Relaxed surfaces of Si2BP (I-42d)

Miller indices refer to the conventional cell with roughly a = 5.0 Å, c = 9.9 Å. A slab's termination, or an adsorbate's site, needn't be the most stable one. Unless it was free, the lattice is the bulk crystal's, which may come from another functional.

A (102) slab (10 B, 10 P and 20 Si atoms), relaxed in r2SCAN:
40
Lattice="4.9663 0 0 0 13.9972 0 0 0 21.0603" pbc="T T F"
P 2.608 1.713 6.834
P 2.548 12.246 6.83
Si 1.29 3.55 6.938
Si 1.581 7.039 7.197
B 2.329 8.79 7.241
B 2.218 5.228 7.28
Si 1.39 0.013 7.527
Si 1.393 10.437 7.504
Si 3.738 8.949 8.581
P 4.902 7.002 8.698
Si 3.885 12.259 8.729
P 4.936 3.466 8.76
Si 3.481 5.231 8.785
B 4.905 10.547 8.799
B 4.903 13.991 8.835
Si 3.65 1.567 8.913
Si 1.217 0.151 10.429
B 2.444 1.741 10.533
Si 1.44 3.487 10.53
B 2.444 5.233 10.528
P 2.474 8.733 10.514
Si 0.993 10.486 10.53
P 2.474 12.238 10.546
Si 1.217 6.823 10.632
Si 3.65 5.407 12.147
B 4.903 6.98 12.226
Si 3.481 1.743 12.275
P 4.936 3.508 12.3
Si 3.885 8.712 12.331
B 4.905 10.424 12.261
P 4.902 13.969 12.362
Si 3.738 12.022 12.479
Si 1.39 6.961 13.534
Si 1.393 10.534 13.557
B 2.218 1.746 13.781
B 2.329 12.181 13.819
Si 1.581 13.932 13.864
Si 1.29 3.424 14.123
P 2.608 5.261 14.226
P 2.548 8.725 14.23

A (102) slab with O added as an adsorbate (20 B, 1 O, 20 P and 40 Si atoms), relaxed in r2SCAN with the first 46 atoms held:
81
Lattice="9.9325 0 0 0 13.9972 0 0 0 21.0603" pbc="T T F"
P 2.608 1.713 5.584
P 7.574 1.713 5.584
P 2.548 12.246 5.58
P 7.514 12.246 5.58
Si 1.29 3.55 5.688
Si 6.256 3.55 5.688
Si 1.581 7.039 5.947
Si 6.547 7.039 5.947
B 2.218 5.228 6.03
B 7.184 5.228 6.03
B 2.329 8.79 5.991
B 7.296 8.79 5.991
Si 1.39 0.013 6.277
Si 6.356 0.013 6.277
Si 1.393 10.437 6.254
Si 6.36 10.437 6.254
Si 3.738 8.949 7.331
Si 8.704 8.949 7.331
P 4.902 7.002 7.448
P 9.868 7.002 7.448
P 4.936 3.466 7.51
P 9.902 3.466 7.51
Si 3.481 5.231 7.535
Si 8.448 5.231 7.535
B 4.905 10.547 7.549
B 9.872 10.547 7.549
Si 3.885 12.259 7.479
Si 8.851 12.259 7.479
B 4.903 13.991 7.585
B 9.869 13.991 7.585
Si 3.65 1.567 7.663
Si 8.616 1.567 7.663
Si 1.217 0.151 9.179
Si 6.183 0.151 9.179
B 2.444 1.741 9.283
B 7.411 1.741 9.283
Si 1.44 3.487 9.28
Si 6.406 3.487 9.28
B 2.444 5.233 9.278
B 7.411 5.233 9.278
P 2.474 8.733 9.264
P 7.44 8.733 9.264
Si 0.993 10.486 9.28
Si 5.959 10.486 9.28
P 2.474 12.238 9.296
P 7.44 12.238 9.296
Si 1.216 6.824 9.383
Si 6.184 6.826 9.381
Si 3.634 5.413 10.904
Si 8.648 5.374 10.887
Si 3.454 1.762 11.015
Si 8.489 1.779 11.026
B 4.888 6.986 10.962
B 9.864 6.987 10.982
B 4.909 10.421 11.004
B 9.839 10.415 10.996
P 0.049 3.507 11.111
P 4.916 3.519 11.05
Si 3.881 8.717 11.076
Si 8.83 8.705 11.079
P 4.875 13.982 11.12
P 9.887 13.972 11.114
Si 3.755 12.016 11.219
Si 8.707 12.034 11.227
Si 1.383 10.491 12.242
Si 1.391 7.01 12.279
Si 6.326 6.972 12.276
Si 6.351 10.541 12.302
B 7.223 1.75 12.521
B 2.343 12.096 12.536
B 7.282 12.198 12.547
Si 6.546 13.954 12.594
B 2.316 1.594 12.713
Si 1.511 13.763 12.694
Si 6.321 3.43 12.794
P 2.61 5.344 12.966
P 7.567 5.291 12.965
P 7.495 8.73 12.979
P 2.543 8.752 12.981
Si 0.899 3.839 13.336
O 1.934 2.502 13.599

A (102) slab with O added as an adsorbate (20 B, 1 O, 20 P and 40 Si atoms), relaxed in r2SCAN with the first 46 atoms held:
81
Lattice="9.9325 0 0 0 13.9972 0 0 0 21.0603" pbc="T T F"
P 2.608 1.713 5.584
P 7.574 1.713 5.584
P 2.548 12.246 5.58
P 7.514 12.246 5.58
Si 1.29 3.55 5.688
Si 6.256 3.55 5.688
Si 1.581 7.039 5.947
Si 6.547 7.039 5.947
B 2.218 5.228 6.03
B 7.184 5.228 6.03
B 2.329 8.79 5.991
B 7.296 8.79 5.991
Si 1.39 0.013 6.277
Si 6.356 0.013 6.277
Si 1.393 10.437 6.254
Si 6.36 10.437 6.254
Si 3.738 8.949 7.331
Si 8.704 8.949 7.331
P 4.902 7.002 7.448
P 9.868 7.002 7.448
P 4.936 3.466 7.51
P 9.902 3.466 7.51
Si 3.481 5.231 7.535
Si 8.448 5.231 7.535
B 4.905 10.547 7.549
B 9.872 10.547 7.549
Si 3.885 12.259 7.479
Si 8.851 12.259 7.479
B 4.903 13.991 7.585
B 9.869 13.991 7.585
Si 3.65 1.567 7.663
Si 8.616 1.567 7.663
Si 1.217 0.151 9.179
Si 6.183 0.151 9.179
B 2.444 1.741 9.283
B 7.411 1.741 9.283
Si 1.44 3.487 9.28
Si 6.406 3.487 9.28
B 2.444 5.233 9.278
B 7.411 5.233 9.278
P 2.474 8.733 9.264
P 7.44 8.733 9.264
Si 0.993 10.486 9.28
Si 5.959 10.486 9.28
P 2.474 12.238 9.296
P 7.44 12.238 9.296
Si 1.211 6.821 9.387
Si 6.184 6.826 9.385
Si 3.641 5.427 10.899
Si 8.607 5.397 10.919
Si 3.37 1.72 11.028
Si 8.452 1.735 11.048
P 4.862 3.49 11.025
B 4.899 6.989 10.967
B 9.856 6.984 10.988
B 4.912 10.419 11.014
B 9.871 10.436 11.013
P 9.927 3.493 11.056
Si 3.885 8.716 11.076
Si 8.843 8.723 11.086
P 4.88 13.985 11.117
P 0.04 0.024 11.156
Si 3.756 12.023 11.197
Si 8.749 12.068 11.237
Si 1.381 6.974 12.289
Si 6.349 6.962 12.274
Si 1.388 10.525 12.311
Si 6.368 10.53 12.305
B 2.308 12.191 12.519
B 7.284 12.202 12.528
B 7.277 1.712 12.606
Si 6.532 13.961 12.602
Si 1.725 0.016 12.674
Si 6.319 3.349 12.691
Si 1.536 3.381 12.701
P 7.52 5.232 12.997
P 2.634 5.303 13.002
P 2.554 8.731 12.983
P 7.512 8.72 12.987
B 2.728 1.769 13.106
O 3.886 1.866 13.689

A (102) slab with S added as an adsorbate (20 B, 20 P, 1 S and 40 Si atoms), relaxed in r2SCAN with the first 46 atoms held:
81
Lattice="9.9325 0 0 0 13.9972 0 0 0 21.0603" pbc="T T F"
P 2.608 1.713 5.584
P 7.574 1.713 5.584
P 2.548 12.246 5.58
P 7.514 12.246 5.58
Si 1.29 3.55 5.688
Si 6.256 3.55 5.688
Si 1.581 7.039 5.947
Si 6.547 7.039 5.947
B 2.218 5.228 6.03
B 7.184 5.228 6.03
B 2.329 8.79 5.991
B 7.296 8.79 5.991
Si 1.39 0.013 6.277
Si 6.356 0.013 6.277
Si 1.393 10.437 6.254
Si 6.36 10.437 6.254
Si 3.738 8.949 7.331
Si 8.704 8.949 7.331
P 4.902 7.002 7.448
P 9.868 7.002 7.448
P 4.936 3.466 7.51
P 9.902 3.466 7.51
Si 3.481 5.231 7.535
Si 8.448 5.231 7.535
B 4.905 10.547 7.549
B 9.872 10.547 7.549
Si 3.885 12.259 7.479
Si 8.851 12.259 7.479
B 4.903 13.991 7.585
B 9.869 13.991 7.585
Si 3.65 1.567 7.663
Si 8.616 1.567 7.663
Si 1.217 0.151 9.179
Si 6.183 0.151 9.179
B 2.444 1.741 9.283
B 7.411 1.741 9.283
Si 1.44 3.487 9.28
Si 6.406 3.487 9.28
B 2.444 5.233 9.278
B 7.411 5.233 9.278
P 2.474 8.733 9.264
P 7.44 8.733 9.264
Si 0.993 10.486 9.28
Si 5.959 10.486 9.28
P 2.474 12.238 9.296
P 7.44 12.238 9.296
Si 1.193 6.815 9.404
Si 6.18 6.826 9.39
P 4.858 3.5 10.93
Si 3.631 5.433 10.889
Si 3.443 1.72 10.967
Si 8.471 1.723 11.04
Si 8.534 5.367 10.98
B 4.889 6.991 10.972
B 9.807 6.968 11.018
B 4.912 10.421 11.015
B 9.88 10.437 11.02
P 9.912 3.507 11.056
Si 3.879 8.721 11.076
Si 8.83 8.728 11.1
P 4.924 13.971 11.122
P 0.066 0.034 11.187
Si 3.756 12.032 11.214
Si 8.756 12.062 11.248
Si 6.31 6.908 12.306
Si 1.354 7.022 12.291
Si 6.372 10.495 12.31
Si 1.399 10.598 12.313
B 7.245 1.689 12.544
B 7.307 12.144 12.547
B 2.347 12.255 12.57
Si 6.563 13.908 12.647
Si 1.804 0.09 12.689
Si 1.526 3.467 12.684
Si 5.961 3.123 12.818
B 2.716 1.908 12.889
P 7.332 5.087 13.043
P 2.627 5.362 13.007
P 7.495 8.67 12.998
P 2.541 8.776 12.974
S 4.238 2.27 14.013

A (102) slab (20 B, 20 P and 40 Si atoms), relaxed in r2SCAN with the first 46 atoms held:
80
Lattice="9.9325 0 0 0 13.9972 0 0 0 21.0603" pbc="T T F"
P 2.608 1.713 5.584
P 7.574 1.713 5.584
P 2.548 12.246 5.58
P 7.514 12.246 5.58
Si 1.29 3.55 5.688
Si 6.256 3.55 5.688
Si 1.581 7.039 5.947
Si 6.547 7.039 5.947
B 2.218 5.228 6.03
B 7.184 5.228 6.03
B 2.329 8.79 5.991
B 7.296 8.79 5.991
Si 1.39 0.013 6.277
Si 6.356 0.013 6.277
Si 1.393 10.437 6.254
Si 6.36 10.437 6.254
Si 3.738 8.949 7.331
Si 8.704 8.949 7.331
P 4.902 7.002 7.448
P 9.868 7.002 7.448
P 4.936 3.466 7.51
P 9.902 3.466 7.51
Si 3.481 5.231 7.535
Si 8.448 5.231 7.535
B 4.905 10.547 7.549
B 9.872 10.547 7.549
Si 3.885 12.259 7.479
Si 8.851 12.259 7.479
B 4.903 13.991 7.585
B 9.869 13.991 7.585
Si 3.65 1.567 7.663
Si 8.616 1.567 7.663
Si 1.217 0.151 9.179
Si 6.183 0.151 9.179
B 2.444 1.741 9.283
B 7.411 1.741 9.283
Si 1.44 3.487 9.28
Si 6.406 3.487 9.28
B 2.444 5.233 9.278
B 7.411 5.233 9.278
P 2.474 8.733 9.264
P 7.44 8.733 9.264
Si 0.993 10.486 9.28
Si 5.959 10.486 9.28
P 2.474 12.238 9.296
P 7.44 12.238 9.296
Si 1.218 6.823 9.381
Si 6.183 6.823 9.381
Si 3.65 5.408 10.897
Si 8.615 5.408 10.897
Si 3.482 1.743 11.024
Si 8.449 1.742 11.025
P 4.935 3.509 11.05
P 9.901 3.509 11.049
B 4.904 6.981 10.975
B 9.87 6.981 10.975
B 4.906 10.424 11.011
B 9.872 10.423 11.011
Si 3.887 8.712 11.08
Si 8.853 8.711 11.08
P 4.903 13.97 11.113
P 9.87 13.969 11.114
Si 3.74 12.023 11.228
Si 8.706 12.022 11.228
Si 1.393 6.96 12.282
Si 6.359 6.961 12.281
Si 1.395 10.533 12.304
Si 6.362 10.532 12.305
B 2.22 1.747 12.53
B 7.185 1.745 12.529
B 2.326 12.182 12.562
B 7.296 12.18 12.567
Si 1.58 13.935 12.62
Si 6.548 13.932 12.617
Si 1.301 3.427 12.859
Si 6.261 3.424 12.866
P 2.611 5.264 12.979
P 7.575 5.261 12.976
P 2.549 8.726 12.979
P 7.517 8.725 12.979

A (102) slab (20 B, 20 P and 40 Si atoms), relaxed in HSE06+D4 with the first 46 atoms held:
80
Lattice="9.9325 0 0 0 13.9972 0 0 0 21.0603" pbc="T T F"
P 2.608 1.713 5.584
P 7.574 1.713 5.584
P 2.548 12.246 5.58
P 7.514 12.246 5.58
Si 1.29 3.55 5.688
Si 6.256 3.55 5.688
Si 1.581 7.039 5.947
Si 6.547 7.039 5.947
B 2.218 5.228 6.03
B 7.184 5.228 6.03
B 2.329 8.79 5.991
B 7.296 8.79 5.991
Si 1.39 0.013 6.277
Si 6.356 0.013 6.277
Si 1.393 10.437 6.254
Si 6.36 10.437 6.254
Si 3.738 8.949 7.331
Si 8.704 8.949 7.331
P 4.902 7.002 7.448
P 9.868 7.002 7.448
P 4.936 3.466 7.51
P 9.902 3.466 7.51
Si 3.481 5.231 7.535
Si 8.448 5.231 7.535
B 4.905 10.547 7.549
B 9.872 10.547 7.549
Si 3.885 12.259 7.479
Si 8.851 12.259 7.479
B 4.903 13.991 7.585
B 9.869 13.991 7.585
Si 3.65 1.567 7.663
Si 8.616 1.567 7.663
Si 1.217 0.151 9.179
Si 6.183 0.151 9.179
B 2.444 1.741 9.283
B 7.411 1.741 9.283
Si 1.44 3.487 9.28
Si 6.406 3.487 9.28
B 2.444 5.233 9.278
B 7.411 5.233 9.278
P 2.474 8.733 9.264
P 7.44 8.733 9.264
Si 0.993 10.486 9.28
Si 5.959 10.486 9.28
P 2.474 12.238 9.296
P 7.44 12.238 9.296
Si 1.224 6.825 9.342
Si 6.19 6.825 9.342
Si 3.668 5.414 10.857
Si 8.634 5.414 10.857
Si 3.513 1.767 10.99
Si 8.479 1.767 10.99
P 4.937 3.523 11.022
P 9.903 3.523 11.022
B 4.912 6.988 10.952
B 9.878 6.988 10.952
Si 3.885 8.709 11.05
Si 8.852 8.709 11.05
B 4.896 10.418 11.002
B 9.863 10.418 11.002
P 4.874 13.974 11.063
P 9.84 13.974 11.063
Si 3.759 12.031 11.192
Si 8.725 12.031 11.192
Si 1.371 6.962 12.296
Si 6.337 6.962 12.296
Si 1.377 10.536 12.301
Si 6.344 10.536 12.301
B 2.215 1.759 12.438
B 7.182 1.759 12.438
B 2.326 12.201 12.499
B 7.292 12.201 12.499
Si 1.563 13.935 12.51
Si 6.529 13.935 12.51
Si 1.29 3.421 12.826
Si 6.257 3.421 12.826
P 2.613 5.262 12.92
P 7.58 5.262 12.92
P 2.546 8.73 12.956
P 7.513 8.73 12.956

A (102) slab with O added as an adsorbate (20 B, 1 O, 20 P and 40 Si atoms), relaxed in HSE06+D4 with the first 46 atoms held:
81
Lattice="9.9325 0 0 0 13.9972 0 0 0 21.0603" pbc="T T F"
P 2.608 1.713 5.584
P 7.574 1.713 5.584
P 2.548 12.246 5.58
P 7.514 12.246 5.58
Si 1.29 3.55 5.688
Si 6.256 3.55 5.688
Si 1.581 7.039 5.947
Si 6.547 7.039 5.947
B 2.218 5.228 6.03
B 7.184 5.228 6.03
B 2.329 8.79 5.991
B 7.296 8.79 5.991
Si 1.39 0.013 6.277
Si 6.356 0.013 6.277
Si 1.393 10.437 6.254
Si 6.36 10.437 6.254
Si 3.738 8.949 7.331
Si 8.704 8.949 7.331
P 4.902 7.002 7.448
P 9.868 7.002 7.448
P 4.936 3.466 7.51
P 9.902 3.466 7.51
Si 3.481 5.231 7.535
Si 8.448 5.231 7.535
B 4.905 10.547 7.549
B 9.872 10.547 7.549
Si 3.885 12.259 7.479
Si 8.851 12.259 7.479
B 4.903 13.991 7.585
B 9.869 13.991 7.585
Si 3.65 1.567 7.663
Si 8.616 1.567 7.663
Si 1.217 0.151 9.179
Si 6.183 0.151 9.179
B 2.444 1.741 9.283
B 7.411 1.741 9.283
Si 1.44 3.487 9.28
Si 6.406 3.487 9.28
B 2.444 5.233 9.278
B 7.411 5.233 9.278
P 2.474 8.733 9.264
P 7.44 8.733 9.264
Si 0.993 10.486 9.28
Si 5.959 10.486 9.28
P 2.474 12.238 9.296
P 7.44 12.238 9.296
Si 1.223 6.825 9.344
Si 6.192 6.825 9.34
Si 3.665 5.402 10.859
Si 8.656 5.387 10.854
B 4.902 6.984 10.939
Si 3.472 1.806 10.979
Si 8.525 1.815 10.984
P 4.94 3.524 11.028
B 9.871 6.992 10.964
Si 3.888 8.704 11.042
B 4.896 10.412 10.992
B 9.844 10.417 10.999
P 0.055 3.531 11.076
Si 8.834 8.71 11.055
P 4.826 13.987 11.075
P 9.866 13.986 11.075
Si 3.749 12.014 11.204
Si 8.731 12.047 11.199
Si 1.377 6.984 12.293
Si 6.314 6.955 12.287
Si 1.385 10.476 12.264
Si 6.331 10.544 12.296
B 7.186 1.781 12.392
B 7.279 12.217 12.487
Si 1.595 13.732 12.527
Si 6.526 13.949 12.477
B 2.327 1.595 12.638
B 2.385 12.056 12.57
Si 6.229 3.415 12.867
P 2.62 5.307 12.91
P 7.561 5.266 12.901
P 2.554 8.723 12.954
P 7.489 8.732 12.957
Si 0.883 3.824 13.297
O 1.855 2.437 13.541

A (102) slab with S added as an adsorbate (20 B, 20 P, 1 S and 40 Si atoms), relaxed in HSE06+D4 with the first 46 atoms held:
81
Lattice="9.9325 0 0 0 13.9972 0 0 0 21.0603" pbc="T T F"
P 2.608 1.713 5.584
P 7.574 1.713 5.584
P 2.548 12.246 5.58
P 7.514 12.246 5.58
Si 1.29 3.55 5.688
Si 6.256 3.55 5.688
Si 1.581 7.039 5.947
Si 6.547 7.039 5.947
B 2.218 5.228 6.03
B 7.184 5.228 6.03
B 2.329 8.79 5.991
B 7.296 8.79 5.991
Si 1.39 0.013 6.277
Si 6.356 0.013 6.277
Si 1.393 10.437 6.254
Si 6.36 10.437 6.254
Si 3.738 8.949 7.331
Si 8.704 8.949 7.331
P 4.902 7.002 7.448
P 9.868 7.002 7.448
P 4.936 3.466 7.51
P 9.902 3.466 7.51
Si 3.481 5.231 7.535
Si 8.448 5.231 7.535
B 4.905 10.547 7.549
B 9.872 10.547 7.549
Si 3.885 12.259 7.479
Si 8.851 12.259 7.479
B 4.903 13.991 7.585
B 9.869 13.991 7.585
Si 3.65 1.567 7.663
Si 8.616 1.567 7.663
Si 1.217 0.151 9.179
Si 6.183 0.151 9.179
B 2.444 1.741 9.283
B 7.411 1.741 9.283
Si 1.44 3.487 9.28
Si 6.406 3.487 9.28
B 2.444 5.233 9.278
B 7.411 5.233 9.278
P 2.474 8.733 9.264
P 7.44 8.733 9.264
Si 0.993 10.486 9.28
Si 5.959 10.486 9.28
P 2.474 12.238 9.296
P 7.44 12.238 9.296
Si 1.2 6.817 9.362
Si 6.187 6.83 9.351
Si 3.648 5.445 10.847
Si 3.461 1.735 10.927
P 4.849 3.514 10.888
Si 8.556 5.367 10.94
Si 8.479 1.718 11.015
P 9.906 3.507 11.029
B 4.898 7 10.953
B 9.817 6.969 11
Si 3.878 8.724 11.046
B 4.909 10.419 11.005
B 9.871 10.428 11.01
Si 8.824 8.72 11.071
P 4.915 13.985 11.093
P 0.059 0.032 11.158
Si 3.781 12.045 11.175
Si 8.77 12.066 11.207
Si 6.278 6.914 12.334
Si 1.337 7.028 12.312
Si 6.359 10.493 12.314
Si 1.381 10.586 12.313
B 7.236 1.69 12.491
B 7.3 12.157 12.478
B 2.333 12.263 12.489
Si 1.578 3.486 12.583
Si 6.543 13.916 12.608
Si 1.769 0.084 12.669
B 2.72 1.917 12.838
Si 5.954 3.135 12.755
P 7.329 5.081 12.996
P 2.651 5.375 12.972
P 7.497 8.665 12.979
P 2.547 8.775 12.956
S 4.242 2.301 13.951
